Relaxed structures: Cm AlGa3N4(010) [wurtzite (11-20)] on I-42d CuGaSe2(103)

2 cells of AlGa3N4(010) on 2 of CuGaSe2(103), with [001] along [010]; the film is strained by +2.2% and −2.2% in the plane and +0.0% along its normal. The learned potential PET-MAD placed the film on the substrate, for up to three pairs of terminations. DFT then relaxed up to 6 Å on each side of the interface, with the rest of the substrate held and the rest of the film rigid, and the same atoms of each slab alone.

The interface (24 Al, 32 Cu, 104 Ga, 96 N and 64 Se atoms), relaxed in r2SCAN+rVV10:
320
Lattice="5.5943 0 0 0 20.0888 0 0 0 56" pbc="T T F"
Se 3.852 9.321 6.558
Se 1.055 19.365 6.558
Se 4.085 5.571 7.197
Se 1.288 15.615 7.197
Cu 2.649 0.664 7.268
Cu 5.447 10.708 7.268
Cu 5.125 7.651 7.665
Cu 2.328 17.696 7.665
Ga 5.162 3.937 8.367
Ga 2.365 13.981 8.367
Se 4.246 1.71 8.465
Se 1.448 11.754 8.465
Ga 2.873 9.735 8.669
Ga 0.076 19.779 8.669
Se 1.408 7.808 9.098
Se 4.205 17.852 9.098
Cu 3.032 5.923 9.312
Cu 0.235 15.968 9.312
Se 1.428 4.074 9.87
Se 4.225 14.119 9.87
Cu 2.714 2.082 10.303
Cu 5.512 12.126 10.303
Se 1.384 0.133 10.682
Se 4.181 10.177 10.682
Ga 0.028 8.256 11.028
Ga 2.825 18.3 11.028
Se 4.163 6.341 11.409
Se 1.366 16.385 11.409
Ga 0 4.428 11.813
Ga 2.797 14.472 11.813
Se 4.196 2.483 12.185
Se 1.399 12.527 12.185
Cu 0 0.574 12.581
Cu 2.797 10.618 12.581
Se 1.42 8.691 12.966
Se 4.217 18.736 12.966
Cu 2.797 6.765 13.35
Cu 0 16.809 13.35
Se 1.399 4.856 13.746
Se 4.196 14.9 13.746
Ga 2.797 2.911 14.119
Ga 0 12.955 14.119
Se 1.377 0.984 14.503
Se 4.174 11.028 14.503
Ga 0 9.101 14.887
Ga 2.797 19.146 14.887
Se 4.196 7.157 15.26
Se 1.399 17.201 15.26
Cu 0 5.248 15.656
Cu 2.797 15.292 15.656
Se 4.217 3.321 16.04
Se 1.42 13.365 16.04
Cu 0 1.394 16.425
Cu 2.797 11.438 16.425
Se 1.399 9.53 16.821
Se 4.196 19.574 16.821
Ga 2.797 7.585 17.193
Ga 0 17.629 17.193
Se 1.377 5.658 17.578
Se 4.174 15.702 17.578
Ga 2.797 3.731 17.962
Ga 0 13.775 17.962
Se 1.399 1.786 18.334
Se 4.196 11.83 18.334
Cu 0 9.921 18.73
Cu 2.797 19.966 18.73
Se 4.217 7.995 19.115
Se 1.42 18.039 19.115
Cu 0 6.068 19.499
Cu 2.797 16.112 19.499
Se 4.196 4.159 19.895
Se 1.399 14.203 19.895
Ga 0 2.214 20.268
Ga 2.797 12.258 20.268
Se 4.174 0.287 20.652
Se 1.377 10.331 20.652
Ga 2.797 8.405 21.036
Ga 0 18.449 21.036
Se 1.399 6.46 21.409
Se 4.196 16.504 21.409
Cu 2.797 4.551 21.805
Cu 0 14.595 21.805
Se 1.42 2.624 22.189
Se 4.217 12.668 22.189
Cu 2.797 0.697 22.574
Cu 0 10.741 22.574
Se 4.196 8.832 22.97
Se 1.399 18.877 22.97
Ga 0 6.888 23.342
Ga 2.797 16.932 23.342
Se 4.174 4.961 23.727
Se 1.377 15.005 23.727
Ga 0 3.034 24.111
Ga 2.797 13.078 24.111
Se 4.196 1.089 24.483
Se 1.399 11.133 24.483
Cu 2.797 9.225 24.88
Cu 0 19.269 24.88
Se 1.437 7.298 25.218
Se 4.264 17.305 25.29
Cu 2.735 5.351 25.579
Cu 0.167 15.437 25.816
Se 1.316 3.489 26.041
Se 4.261 13.55 26.067
Ga 2.662 1.521 26.356
Ga 0.069 11.612 26.439
Se 4.284 9.628 26.646
Se 1.403 19.591 26.801
Ga 0.024 7.686 27.137
Ga 2.931 17.674 27.279
Se 4.053 5.857 27.489
Cu 5.24 3.79 27.724
Se 1.536 15.803 27.834
Cu 3.068 13.969 28.142
Se 1.696 11.961 28.206
Se 3.966 1.9 28.366
Cu 2.761 9.85 28.431
Cu 5.472 19.964 28.534
Se 1.256 8.175 29.106
Se 4.186 18.049 29.32
Ga 2.945 6.525 29.596
Se 0.908 4.279 29.665
Ga 0.198 16.269 29.916
Ga 3.031 3.358 30.132
Ga 0.251 11.762 30.082
Se 4.765 14.101 30.06
Se 4.215 10.159 30.271
Se 5.548 0.453 30.827
N 0.788 16.781 31.763
N 0.947 11.668 31.901
Ga 0.965 3.532 32.018
N 2.911 3.915 31.991
Ga 2.743 5.989 31.971
Ga 2.71 10.857 32.042
N 1.018 1.564 32.062
N 0.917 6.488 32.104
Ga 0.845 13.546 32.13
Al 0.899 18.63 32.109
Ga 2.822 0.808 32.195
Al 0.868 8.282 32.178
N 2.469 9.026 32.235
N 2.541 14.238 32.218
Ga 2.525 16.043 32.172
N 2.643 19.096 32.157
Ga 5.506 10.945 33.462
N 3.682 11.639 33.539
Ga 5.473 16.04 33.502
N 3.774 1.569 33.649
Al 3.767 3.446 33.597
N 5.568 3.987 33.583
Ga 5.556 5.947 33.595
N 3.701 6.48 33.58
Ga 3.597 8.429 33.589
N 5.457 9.008 33.599
Al 3.585 13.516 33.567
N 5.382 14.126 33.61
N 3.656 16.65 33.569
Ga 3.68 18.558 33.627
Ga 0.004 0.933 33.68
N 5.557 19.085 33.682
Ga 2.739 10.974 35.133
N 0.866 11.556 35.086
N 0.88 16.628 35.097
Ga 2.781 0.934 35.229
N 0.944 1.528 35.223
Ga 0.94 3.456 35.192
N 2.816 3.994 35.155
Ga 2.732 5.953 35.161
N 0.893 6.578 35.198
Al 0.856 8.475 35.169
N 2.671 9.041 35.217
Ga 0.847 13.488 35.156
N 2.734 14.042 35.205
Ga 2.723 15.968 35.171
Al 0.9 18.512 35.207
N 2.704 19.1 35.232
N 5.517 4.028 36.741
N 3.689 6.531 36.746
Ga 5.538 10.968 36.715
N 3.687 11.6 36.73
Al 3.671 13.479 36.748
N 5.486 14.068 36.747
Ga 5.545 15.997 36.725
N 3.688 16.58 36.732
Ga 5.55 0.916 36.772
N 3.725 1.573 36.772
Al 3.706 3.462 36.753
Ga 5.543 5.974 36.754
Ga 3.674 8.471 36.752
N 5.558 9.024 36.757
Ga 3.693 18.504 36.771
N 5.572 19.061 36.768
Ga 2.749 0.94 38.326
N 0.894 1.518 38.326
Ga 0.889 3.455 38.326
N 2.781 3.999 38.326
Ga 2.747 5.945 38.326
N 0.9 6.576 38.326
Al 0.887 8.465 38.326
N 2.7 9.045 38.326
Ga 2.749 10.984 38.326
N 0.894 11.563 38.326
Ga 0.889 13.499 38.326
N 2.781 14.043 38.326
Ga 2.747 15.989 38.326
N 0.9 16.62 38.326
Al 0.887 18.509 38.326
N 2.7 19.089 38.326
Ga 5.544 0.923 39.906
N 3.697 1.554 39.907
Al 3.684 3.443 39.906
N 5.497 4.022 39.906
Ga 5.546 5.962 39.907
N 3.692 6.541 39.906
Ga 3.686 8.477 39.906
N 5.578 9.021 39.906
Ga 5.544 10.967 39.906
N 3.697 11.598 39.907
Al 3.684 13.487 39.906
N 5.497 14.067 39.906
Ga 5.546 16.006 39.907
N 3.692 16.585 39.906
Ga 3.686 18.521 39.906
N 5.578 19.065 39.906
Ga 2.749 0.94 41.487
N 0.894 1.518 41.487
Ga 0.889 3.455 41.487
N 2.781 3.999 41.487
Ga 2.747 5.945 41.487
N 0.9 6.576 41.487
Al 0.887 8.465 41.487
N 2.7 9.045 41.487
Ga 2.749 10.984 41.487
N 0.894 11.563 41.487
Ga 0.889 13.499 41.487
N 2.781 14.043 41.487
Ga 2.747 15.989 41.487
N 0.9 16.62 41.487
Al 0.887 18.509 41.487
N 2.7 19.089 41.487
Ga 5.544 0.923 43.067
N 3.697 1.554 43.067
Al 3.684 3.443 43.067
N 5.497 4.022 43.067
Ga 5.546 5.962 43.068
N 3.692 6.541 43.067
Ga 3.686 8.477 43.067
N 5.578 9.021 43.067
Ga 5.544 10.967 43.067
N 3.697 11.598 43.067
Al 3.684 13.487 43.067
N 5.497 14.067 43.067
Ga 5.546 16.006 43.068
N 3.692 16.585 43.067
Ga 3.686 18.521 43.067
N 5.578 19.065 43.067
Ga 2.749 0.94 44.648
N 0.894 1.518 44.648
Ga 0.889 3.455 44.648
N 2.781 3.999 44.648
Ga 2.747 5.945 44.648
N 0.9 6.576 44.648
Al 0.887 8.465 44.648
N 2.7 9.045 44.648
Ga 2.749 10.984 44.648
N 0.894 11.563 44.648
Ga 0.889 13.499 44.648
N 2.781 14.043 44.648
Ga 2.747 15.989 44.648
N 0.9 16.62 44.648
Al 0.887 18.509 44.648
N 2.7 19.089 44.648
Ga 5.533 0.921 46.206
N 3.685 1.553 46.235
Al 3.691 3.442 46.202
N 5.507 4.019 46.227
Ga 5.539 5.956 46.205
N 3.679 6.534 46.241
Ga 3.69 8.469 46.201
N 5.58 9.016 46.219
Ga 5.533 10.966 46.206
N 3.685 11.598 46.235
Al 3.691 13.486 46.202
N 5.507 14.063 46.227
Ga 5.539 16 46.205
N 3.679 16.578 46.241
Ga 3.69 18.513 46.201
N 5.58 19.061 46.219
N 0.892 1.522 47.813
Ga 0.905 3.448 47.845
N 2.774 4.009 47.792
N 0.89 6.591 47.818
Al 0.898 8.476 47.826
N 2.696 9.046 47.807
N 0.892 11.566 47.813
Ga 0.905 13.493 47.845
N 2.774 14.053 47.792
N 0.89 16.636 47.818
Al 0.898 18.52 47.826
N 2.696 19.091 47.807
Ga 2.729 0.938 47.86
Ga 2.719 5.947 47.86
Ga 2.729 10.983 47.86
Ga 2.719 15.991 47.86
Al 3.864 3.345 49.14
Al 3.864 13.389 49.14
Ga 5.336 0.828 49.172
Ga 5.356 5.852 49.171
Ga 3.857 8.348 49.157
Ga 5.336 10.873 49.172
Ga 5.356 15.897 49.171
Ga 3.857 18.392 49.157
N 5.555 9.063 49.318
N 5.555 19.107 49.318
N 3.671 1.592 49.391
N 5.51 4.046 49.363
N 3.651 6.547 49.427
N 3.671 11.636 49.391
N 5.51 14.09 49.363
N 3.651 16.591 49.427

The strained slab of Cm AlGa3N4(010) [wurtzite (11-20)] alone (24 Al, 72 Ga and 96 N atoms), relaxed in r2SCAN+rVV10:
192
Lattice="5.5943 0 0 0 20.0888 0 0 0 30.72" pbc="T T F"
N 0.795 1.591 6.629
N 0.795 11.636 6.629
N 2.683 4.107 6.742
N 0.819 6.687 6.669
N 2.653 9.141 6.698
N 2.683 14.152 6.742
N 0.819 16.731 6.669
N 2.653 19.186 6.697
Ga 2.506 0.908 6.874
Ga 0.982 3.397 6.883
Ga 2.486 5.921 6.873
Al 1.007 8.443 6.91
Ga 2.506 10.952 6.874
Ga 0.982 13.441 6.884
Ga 2.486 15.965 6.873
Al 1.007 18.487 6.909
Ga 5.459 0.998 8.196
N 3.632 1.64 8.241
Al 3.629 3.524 8.227
N 5.428 4.101 8.249
Ga 5.469 6.036 8.195
N 3.632 6.62 8.242
Ga 3.643 8.543 8.213
Ga 5.459 11.042 8.197
N 3.632 11.685 8.241
Al 3.629 13.569 8.227
N 5.428 14.146 8.249
Ga 5.469 16.08 8.195
N 3.632 16.664 8.242
Ga 3.643 18.587 8.213
N 5.51 9.104 8.269
N 5.51 19.148 8.269
Ga 2.682 1.007 9.848
N 0.823 1.585 9.82
Ga 0.833 3.517 9.849
N 2.721 4.068 9.843
Ga 2.678 6.014 9.844
N 0.831 6.65 9.825
N 2.65 9.115 9.837
Ga 2.682 11.052 9.848
N 0.823 11.63 9.82
Ga 0.833 13.562 9.849
N 2.721 14.112 9.843
Ga 2.678 16.059 9.844
N 0.831 16.694 9.825
N 2.65 19.159 9.837
Al 0.833 8.538 9.857
Al 0.832 18.582 9.857
Ga 5.481 0.995 11.405
N 3.639 1.632 11.41
Al 3.627 3.518 11.411
N 5.439 4.098 11.411
Ga 5.489 6.035 11.402
N 3.635 6.611 11.41
Ga 3.625 8.541 11.409
N 5.51 9.094 11.418
Ga 5.481 11.039 11.405
N 3.639 11.677 11.41
Al 3.627 13.563 11.411
N 5.439 14.142 11.411
Ga 5.489 16.079 11.402
N 3.635 16.656 11.41
Ga 3.625 18.585 11.409
N 5.51 19.138 11.418
Ga 2.689 1.012 12.987
N 0.835 1.591 12.986
Ga 0.829 3.527 12.986
N 2.721 4.071 12.986
Ga 2.687 6.017 12.986
N 0.84 6.648 12.987
Al 0.827 8.537 12.986
N 2.64 9.117 12.986
Ga 2.689 11.056 12.987
N 0.835 11.635 12.986
Ga 0.829 13.571 12.986
N 2.721 14.115 12.986
Ga 2.687 16.062 12.986
N 0.84 16.693 12.987
Al 0.827 18.581 12.986
N 2.64 19.161 12.986
Ga 5.484 0.995 14.567
N 3.637 1.626 14.567
Al 3.624 3.515 14.567
N 5.437 4.095 14.567
Ga 5.487 6.034 14.567
N 3.632 6.613 14.567
Ga 3.626 8.549 14.567
N 5.518 9.093 14.567
Ga 5.484 11.039 14.567
N 3.637 11.67 14.567
Al 3.624 13.559 14.567
N 5.437 14.139 14.567
Ga 5.487 16.078 14.567
N 3.632 16.657 14.567
Ga 3.626 18.593 14.567
N 5.518 19.137 14.567
Ga 2.689 1.012 16.148
N 0.835 1.591 16.147
Ga 0.829 3.527 16.147
N 2.721 4.071 16.148
Ga 2.687 6.017 16.148
N 0.84 6.648 16.148
Al 0.827 8.537 16.147
N 2.64 9.117 16.148
Ga 2.689 11.056 16.148
N 0.835 11.635 16.147
Ga 0.829 13.571 16.147
N 2.721 14.115 16.148
Ga 2.687 16.062 16.148
N 0.84 16.693 16.148
Al 0.827 18.581 16.147
N 2.64 19.161 16.148
Ga 5.484 0.995 17.728
N 3.637 1.626 17.728
Al 3.624 3.515 17.728
N 5.437 4.095 17.728
Ga 5.487 6.034 17.728
N 3.632 6.613 17.728
Ga 3.626 8.549 17.728
N 5.518 9.093 17.728
Ga 5.484 11.039 17.728
N 3.637 11.67 17.728
Al 3.624 13.559 17.728
N 5.437 14.139 17.728
Ga 5.487 16.078 17.728
N 3.632 16.657 17.728
Ga 3.626 18.593 17.728
N 5.518 19.137 17.728
Ga 2.689 1.012 19.309
N 0.835 1.591 19.308
Ga 0.829 3.527 19.308
N 2.721 4.071 19.309
Ga 2.687 6.017 19.309
N 0.84 6.648 19.309
Al 0.827 8.537 19.308
N 2.64 9.117 19.309
Ga 2.689 11.056 19.309
N 0.835 11.635 19.308
Ga 0.829 13.571 19.308
N 2.721 14.115 19.309
Ga 2.687 16.062 19.309
N 0.84 16.693 19.309
Al 0.827 18.581 19.308
N 2.64 19.161 19.309
Ga 5.473 0.994 20.866
N 3.625 1.626 20.895
Al 3.631 3.514 20.863
N 5.447 4.091 20.887
Ga 5.479 6.028 20.866
N 3.619 6.606 20.902
Ga 3.631 8.541 20.862
N 5.52 9.088 20.88
Ga 5.473 11.038 20.866
N 3.625 11.67 20.895
Al 3.631 13.558 20.863
N 5.447 14.135 20.887
Ga 5.479 16.072 20.866
N 3.619 16.65 20.902
Ga 3.631 18.585 20.862
N 5.52 19.133 20.88
Ga 2.669 1.011 22.52
N 0.833 1.594 22.474
Ga 0.846 3.521 22.506
N 2.714 4.081 22.453
Ga 2.659 6.019 22.52
N 0.83 6.663 22.478
Al 0.838 8.548 22.487
N 2.636 9.118 22.468
Ga 2.669 11.055 22.52
N 0.833 11.639 22.474
Ga 0.846 13.565 22.506
N 2.714 14.125 22.453
Ga 2.659 16.063 22.52
N 0.83 16.708 22.478
Al 0.838 18.592 22.487
N 2.636 19.163 22.468
Ga 5.277 0.901 23.832
Al 3.805 3.417 23.8
Ga 5.296 5.924 23.831
Ga 3.797 8.42 23.818
Ga 5.277 10.945 23.832
Al 3.805 13.461 23.8
Ga 5.296 15.969 23.831
Ga 3.797 18.465 23.818
N 5.45 4.118 24.024
N 5.495 9.135 23.979
N 5.45 14.162 24.024
N 5.495 19.18 23.979
N 3.611 1.664 24.051
N 3.591 6.619 24.088
N 3.611 11.709 24.051
N 3.591 16.663 24.088

The interface (24 Al, 32 Cu, 104 Ga, 96 N and 64 Se atoms), relaxed in r2SCAN+rVV10:
320
Lattice="5.5943 0 0 0 20.0888 0 0 0 57.6" pbc="T T F"
Se 4.053 0.865 7.115
Se 1.255 10.91 7.115
Se 1.378 7.05 7.959
Se 4.175 17.095 7.959
Ga 2.309 9.265 8.206
Ga 5.106 19.309 8.206
Se 1.384 3.21 8.867
Se 4.181 13.255 8.867
Ga 2.435 5.297 9.123
Ga 5.233 15.341 9.123
Cu 2.961 1.285 9.17
Cu 0.164 11.33 9.17
Se 4.207 9.44 9.683
Se 1.41 19.485 9.683
Cu 0.094 7.519 9.954
Cu 2.891 17.563 9.954
Se 4.308 5.599 10.528
Se 1.51 15.644 10.528
Ga 0.019 3.526 10.823
Ga 2.817 13.57 10.823
Se 4.153 1.66 11.238
Se 1.356 11.704 11.238
Ga 2.824 9.808 11.628
Ga 0.027 19.852 11.628
Se 1.391 7.875 11.974
Se 4.189 17.919 11.974
Cu 2.785 5.951 12.363
Cu 5.582 15.996 12.363
Se 1.42 4.018 12.775
Se 4.217 14.062 12.775
Cu 2.797 2.091 13.159
Cu 0 12.135 13.159
Se 1.399 0.182 13.556
Se 4.196 10.226 13.556
Ga 0 8.282 13.928
Ga 2.797 18.326 13.928
Se 4.174 6.355 14.312
Se 1.377 16.399 14.312
Ga 0 4.428 14.697
Ga 2.797 14.472 14.697
Se 4.196 2.483 15.069
Se 1.399 12.527 15.069
Cu 0 0.574 15.465
Cu 2.797 10.618 15.465
Se 1.42 8.691 15.85
Se 4.217 18.736 15.85
Cu 2.797 6.765 16.234
Cu 0 16.809 16.234
Se 1.399 4.856 16.63
Se 4.196 14.9 16.63
Ga 2.797 2.911 17.003
Ga 0 12.955 17.003
Se 1.377 0.984 17.387
Se 4.174 11.028 17.387
Ga 0 9.101 17.771
Ga 2.797 19.146 17.771
Se 4.196 7.157 18.144
Se 1.399 17.201 18.144
Cu 0 5.248 18.54
Cu 2.797 15.292 18.54
Se 4.217 3.321 18.924
Se 1.42 13.365 18.924
Cu 0 1.394 19.308
Cu 2.797 11.438 19.308
Se 1.399 9.53 19.705
Se 4.196 19.574 19.705
Ga 2.797 7.585 20.077
Ga 0 17.629 20.077
Se 1.377 5.658 20.461
Se 4.174 15.702 20.461
Ga 2.797 3.731 20.846
Ga 0 13.775 20.846
Se 1.399 1.786 21.218
Se 4.196 11.83 21.218
Cu 0 9.921 21.614
Cu 2.797 19.966 21.614
Se 4.217 7.995 21.999
Se 1.42 18.039 21.999
Cu 0 6.068 22.383
Cu 2.797 16.112 22.383
Se 4.196 4.159 22.779
Se 1.399 14.203 22.779
Ga 0 2.214 23.152
Ga 2.797 12.258 23.152
Se 4.174 0.287 23.536
Se 1.377 10.331 23.536
Ga 2.797 8.405 23.92
Ga 0 18.449 23.92
Se 1.399 6.46 24.293
Se 4.196 16.504 24.293
Cu 2.797 4.551 24.689
Cu 0 14.595 24.689
Se 1.42 2.624 25.073
Se 4.217 12.668 25.073
Cu 2.797 0.697 25.458
Cu 0 10.741 25.458
Se 4.196 8.832 25.854
Se 1.399 18.877 25.854
Ga 0.009 6.884 26.213
Ga 2.786 16.905 26.206
Se 4.129 4.987 26.624
Se 1.439 14.951 26.584
Ga 5.548 3.073 26.962
Ga 2.925 13.059 27.136
Se 4.108 1.154 27.347
Se 1.45 11.112 27.33
Cu 5.479 19.326 27.631
Cu 2.826 9.208 27.816
Se 1.51 7.178 28.133
Se 4.241 17.366 28.094
Cu 0.088 15.435 28.484
Cu 2.925 5.257 28.704
Se 1.234 3.498 28.967
Se 4.381 13.553 29.101
Ga 2.575 1.494 29.199
Ga 0.249 11.584 29.422
Se 1.111 19.705 29.636
Ga 5.326 7.28 29.717
Se 4.412 9.457 29.673
Ga 2.481 17.731 29.678
Se 1.475 15.838 30.4
Cu 5.002 3.674 30.524
Se 2.194 11.68 30.743
Se 3.957 5.737 30.787
Cu 2.781 13.956 31.129
Se 3.702 1.815 31.216
Cu 0.155 0.698 31.472
Cu 3.154 9.302 31.543
N 2.192 4.223 33.062
N 0.378 6.757 33.139
N 2.144 9.322 33.12
N 2.185 14.264 33.059
N 2.249 19.301 33.08
Al 2.271 1.025 33.181
N 0.528 1.65 33.151
Ga 0.488 3.524 33.192
Ga 2.097 6.047 33.215
Al 1.946 11.171 33.154
N 0.226 11.769 33.178
Ga 2 16.123 33.231
N 0.287 16.816 33.239
Ga 0.43 8.574 33.271
Ga 0.426 13.578 33.293
Ga 0.529 18.627 33.282
Ga 3.152 3.602 34.598
N 4.99 4.238 34.605
Al 5.006 6.128 34.608
N 3.205 6.719 34.639
N 3.001 11.719 34.649
Ga 3.117 13.653 34.633
Ga 3.151 18.681 34.628
Ga 5.042 1.105 34.669
N 3.179 1.668 34.69
Ga 3.112 8.645 34.651
N 4.941 9.25 34.675
Ga 4.874 11.178 34.673
N 4.941 14.316 34.677
Al 4.944 16.201 34.679
N 3.143 16.747 34.661
N 4.988 19.286 34.681
Al 2.218 1.104 36.249
Ga 0.343 3.628 36.237
N 2.203 4.198 36.218
Ga 2.19 6.124 36.236
N 0.296 6.671 36.237
N 2.151 9.264 36.236
Al 2.126 11.158 36.245
N 2.159 14.243 36.234
N 2.187 19.307 36.24
N 0.406 1.696 36.257
Ga 0.314 8.617 36.261
N 0.313 11.73 36.267
Ga 0.303 13.665 36.272
Ga 2.154 16.177 36.258
N 0.273 16.725 36.284
Ga 0.345 18.666 36.267
Ga 4.989 1.112 37.817
N 3.106 1.662 37.83
Ga 3.125 3.605 37.813
N 4.971 4.244 37.805
Al 4.978 6.128 37.814
N 3.162 6.708 37.811
Ga 3.102 8.645 37.815
N 4.956 9.219 37.822
Ga 4.953 11.151 37.834
N 3.067 11.7 37.814
Ga 3.106 13.647 37.815
N 4.945 14.287 37.831
Al 4.961 16.173 37.836
N 3.153 16.754 37.821
Ga 3.118 18.693 37.818
N 4.972 19.273 37.822
Al 2.177 1.103 39.397
N 0.364 1.683 39.397
Ga 0.315 3.623 39.397
N 2.17 4.202 39.397
Ga 2.175 6.138 39.397
N 0.284 6.682 39.397
Ga 0.317 8.628 39.397
N 2.164 9.259 39.397
Al 2.177 11.148 39.397
N 0.364 11.728 39.397
Ga 0.315 13.667 39.397
N 2.17 14.246 39.397
Ga 2.175 16.182 39.397
N 0.284 16.726 39.397
Ga 0.317 18.672 39.397
N 2.164 19.303 39.397
Ga 4.972 1.115 40.977
N 3.081 1.66 40.978
Ga 3.114 3.606 40.978
N 4.961 4.237 40.978
Al 4.975 6.126 40.977
N 3.162 6.705 40.978
Ga 3.112 8.645 40.978
N 4.967 9.224 40.977
Ga 4.972 11.16 40.977
N 3.081 11.704 40.978
Ga 3.114 13.65 40.978
N 4.961 14.281 40.978
Al 4.975 16.17 40.977
N 3.162 16.75 40.978
Ga 3.112 18.689 40.978
N 4.967 19.268 40.977
Al 2.177 1.103 42.558
N 0.364 1.683 42.558
Ga 0.315 3.623 42.558
N 2.17 4.202 42.558
Ga 2.175 6.138 42.558
N 0.284 6.682 42.558
Ga 0.317 8.628 42.558
N 2.164 9.259 42.558
Al 2.177 11.148 42.558
N 0.364 11.728 42.558
Ga 0.315 13.667 42.558
N 2.17 14.246 42.558
Ga 2.175 16.182 42.558
N 0.284 16.726 42.558
Ga 0.317 18.672 42.558
N 2.164 19.303 42.558
Ga 4.972 1.115 44.138
N 3.081 1.66 44.139
Ga 3.114 3.606 44.139
N 4.961 4.237 44.139
Al 4.975 6.126 44.138
N 3.162 6.705 44.139
Ga 3.112 8.645 44.139
N 4.967 9.224 44.138
Ga 4.972 11.16 44.138
N 3.081 11.704 44.139
Ga 3.114 13.65 44.139
N 4.961 14.281 44.139
Al 4.975 16.17 44.138
N 3.162 16.75 44.139
Ga 3.112 18.689 44.139
N 4.967 19.268 44.138
Al 2.177 1.103 45.719
N 0.364 1.683 45.719
Ga 0.315 3.623 45.719
N 2.17 4.202 45.719
Ga 2.175 6.138 45.719
N 0.284 6.682 45.719
Ga 0.317 8.628 45.719
N 2.164 9.259 45.719
Al 2.177 11.148 45.719
N 0.364 11.728 45.719
Ga 0.315 13.667 45.719
N 2.17 14.246 45.719
Ga 2.175 16.182 45.719
N 0.284 16.726 45.719
Ga 0.317 18.672 45.719
N 2.164 19.303 45.719
Ga 4.968 1.108 47.272
N 3.079 1.655 47.291
Ga 3.125 3.604 47.277
N 4.973 4.237 47.306
Al 4.968 6.125 47.273
N 3.151 6.702 47.298
Ga 3.119 8.639 47.276
N 4.98 9.217 47.313
Ga 4.968 11.152 47.272
N 3.079 11.699 47.291
Ga 3.125 13.649 47.277
N 4.973 14.281 47.306
Al 4.968 16.169 47.273
N 3.151 16.746 47.298
Ga 3.119 18.683 47.276
N 4.98 19.261 47.313
Al 2.166 1.114 48.897
N 0.369 1.685 48.878
Ga 0.335 3.622 48.931
N 2.172 4.205 48.885
Ga 2.159 6.131 48.916
N 0.291 6.692 48.863
Ga 0.345 8.63 48.931
N 2.174 9.274 48.889
Al 2.166 11.159 48.897
N 0.369 11.729 48.878
Ga 0.335 13.666 48.931
N 2.172 14.249 48.885
Ga 2.159 16.176 48.916
N 0.291 16.736 48.863
Ga 0.345 18.674 48.931
N 2.174 19.319 48.889
Ga 4.801 0.987 50.228
Ga 3.322 3.511 50.243
Al 4.794 6.028 50.211
Ga 3.303 8.535 50.242
Ga 4.801 11.031 50.228
Ga 3.322 13.556 50.243
Al 4.794 16.072 50.211
Ga 3.303 18.58 50.242
N 3.103 1.702 50.389
N 3.149 6.729 50.434
N 3.103 11.746 50.389
N 3.149 16.773 50.434
N 4.988 4.275 50.462
N 5.008 9.23 50.498
N 4.988 14.319 50.462
N 5.008 19.274 50.498
